Relaxed crystal structures

NiGeSb (Pbca), relaxed in r2SCAN:
{"group": "Pbca", "cell": {"a": 6.21, "b": 6.307, "c": 10.94}, "sites": [["Ni", "8c", -0.0017, 0.1075, 0.108], ["Ge", "8c", 0.1597, 0.7681, 0.0756], ["Sb", "8c", 0.8808, 0.4823, 0.1753]]}

Ni2Ga3Ge (R3m), relaxed in r2SCAN:
{"group": "R3m", "cell": {"a": 3.978, "c": 19.454}, "sites": [["Ni", "3a", 0, 0, 0], ["Ni", "3a", 0, 0, 0.4964], ["Ge", "3a", 0, 0, 0.1238], ["Ga", "3a", 0, 0, 0.371], ["Ga", "3a", 0, 0, 0.6226], ["Ga", "3a", 0, 0, 0.875]]}

Sc16H (P-3m1), no spin, relaxed in r2SCAN:
{"group": "P-3m1", "cell": {"a": 6.656, "c": 10.362}, "sites": [["Sc", "6i", 0.1659, 0.8341, 0.1249], ["Sc", "2d", "1/3", "2/3", 0.878], ["Sc", "6i", 0.1672, 0.8328, 0.6263], ["Sc", "2d", "1/3", "2/3", 0.3758], ["H", "1a", 0, 0, 0]]}

Sc16H (P3m1), no spin, relaxed in r2SCAN:
{"group": "P3m1", "cell": {"a": 6.667, "c": 10.405}, "sites": [["Sc", "1a", 0, 0, 0.997], ["Sc", "3d", 0.5003, 0.4997, -0.003], ["Sc", "3d", 0.166, 0.834, 0.2451], ["Sc", "1c", "2/3", "1/3", 0.2476], ["Sc", "1a", 0, 0, 0.5081], ["Sc", "3d", 0.4996, 0.5004, 0.4942], ["Sc", "3d", 0.1667, 0.8333, 0.748], ["Sc", "1c", "2/3", "1/3", 0.7424], ["H", "1a", 0, 0, 0.1947]]}
